Relaxed surfaces of CsZr6Se8 (P-3)

Miller indices refer to the conventional cell with roughly a = 10.5 Å, c = 3.8 Å. A slab's termination, or an adsorbate's site, needn't be the most stable one. Unless it was free, the lattice is the bulk crystal's, which may come from another functional.

A (10-10) slab with Se6Zr4 beyond the crystal's formula (CsSe14Zr10), relaxed in r2SCAN:
25
Lattice="3.7646 0 0 0 10.509 0 0 0 29.1045" pbc="T T F"
Se 2.847 0.028 8.292
Se 0.96 3.276 8.272
Se 2.848 6.736 8.65
Zr 0.967 8.663 8.888
Zr 0.96 1.195 9.948
Zr 2.842 4.28 9.877
Zr 2.847 7.335 11.324
Se 0.977 9.338 11.419
Se 0.959 5.355 11.561
Se 2.841 2.204 11.655
Zr 2.837 4.516 13.384
Se 2.806 7.126 14.115
Cs 0 0 14.552
Se 0.959 3.383 14.99
Zr 0.927 5.993 15.72
Se 0.924 8.305 17.45
Se 2.806 5.154 17.543
Se 2.788 1.171 17.685
Zr 0.918 3.174 17.78
Zr 0.922 6.229 19.228
Zr 2.804 9.314 19.157
Zr 2.797 1.846 20.217
Se 0.917 3.773 20.454
Se 2.805 7.233 20.832
Se 0.918 10.481 20.812

A (10-10) slab with Se16Zr10 beyond the crystal's formula (Cs2Se32Zr22), relaxed in r2SCAN:
56
Lattice="3.7646 0 0 0 21.0179 0 0 0 35.524" pbc="T T F"
Se 2.83 7.266 8.178
Se 0.946 3.796 9.193
Zr 0.948 6.331 9.606
Se 0.949 8.503 11.445
Se 2.837 15.742 11.498
Se 0.95 19.021 11.468
Se 2.829 5.443 11.647
Zr 0.948 3.418 11.728
Se 2.831 1.473 11.83
Se 2.838 11.929 11.902
Zr 0.957 13.867 12.099
Zr 2.832 9.44 13.145
Zr 0.95 16.929 13.141
Zr 2.831 20.008 13.069
Zr 0.944 6.523 13.28
Zr 2.832 2.026 14.51
Se 0.953 3.981 14.465
Zr 2.84 12.563 14.555
Se 0.969 14.566 14.624
Se 0.948 0.067 14.746
Se 0.952 10.584 14.776
Se 2.831 17.945 14.85
Se 2.822 7.439 15.008
Zr 2.832 9.767 16.605
Zr 2.83 20.248 16.573
Se 2.81 1.846 17.28
Se 2.81 12.382 17.34
Cs 0 5.254 17.762
Cs 0 15.763 17.762
Se 0.955 8.663 18.244
Se 0.954 19.145 18.184
Zr 0.933 0.742 18.919
Zr 0.935 11.279 18.951
Se 0.942 3.07 20.516
Se 0.934 13.582 20.674
Se 2.813 20.943 20.748
Se 2.816 10.442 20.778
Se 2.796 16.961 20.9
Zr 0.933 8.483 21.014
Zr 0.925 18.964 20.969
Se 2.811 6.528 21.059
Zr 2.821 3.986 22.244
Zr 0.932 1.069 22.379
Zr 2.814 14.597 22.383
Zr 0.934 11.519 22.455
Zr 2.807 17.66 23.425
Se 0.926 19.598 23.622
Se 0.933 9.036 23.694
Zr 2.817 7.091 23.796
Se 0.936 5.066 23.877
Se 0.928 15.785 24.026
Se 2.815 2.006 24.079
Se 2.815 12.506 24.056
Zr 2.817 4.178 25.918
Se 2.818 6.713 26.331
Se 0.935 3.243 27.346

A (10-10) slab with CsSe4Zr2 beyond the crystal's formula (Cs4Se28Zr20), relaxed in r2SCAN:
52
Lattice="3.7646 0 0 0 21.0179 0 0 0 34.5821" pbc="T T F"
Cs 2.842 20.534 8.604
Se 0.961 18.978 10.897
Se 0.963 8.517 11.006
Se 2.849 5.263 11.052
Se 2.848 15.76 11.066
Se 2.85 1.446 11.374
Se 2.851 11.966 11.39
Zr 0.969 3.403 11.67
Zr 0.97 13.879 11.693
Zr 2.845 9.502 12.63
Zr 2.843 19.932 12.637
Zr 0.962 6.462 12.708
Zr 0.96 16.994 12.711
Zr 2.849 2.069 14.033
Zr 2.85 12.575 14.069
Se 0.96 0.073 14.246
Se 0.981 4.073 14.192
Se 0.983 14.585 14.205
Se 0.961 10.592 14.309
Se 2.842 7.442 14.421
Se 2.84 17.911 14.443
Zr 2.838 9.741 16.118
Zr 2.837 20.255 16.054
Se 2.807 1.843 16.829
Se 2.809 12.342 16.872
Cs 0 5.254 17.291
Cs 0 15.763 17.291
Se 0.956 19.185 17.71
Se 0.958 8.666 17.753
Zr 0.926 0.768 18.464
Zr 0.928 11.272 18.528
Se 0.925 13.616 20.139
Se 0.923 3.067 20.161
Se 2.805 10.436 20.336
Se 2.803 20.935 20.273
Se 2.784 6.436 20.39
Se 2.782 16.942 20.377
Zr 0.915 8.44 20.55
Zr 0.914 18.952 20.513
Zr 2.803 4.047 21.874
Zr 0.922 11.595 21.945
Zr 2.804 14.533 21.872
Zr 0.92 1.007 21.952
Zr 2.795 7.106 22.912
Zr 2.795 17.648 22.889
Se 0.915 9.063 23.208
Se 0.914 19.56 23.192
Se 0.916 5.246 23.53
Se 0.916 15.767 23.516
Se 2.802 1.992 23.576
Se 2.804 12.549 23.686
Cs 0.923 10.993 25.978
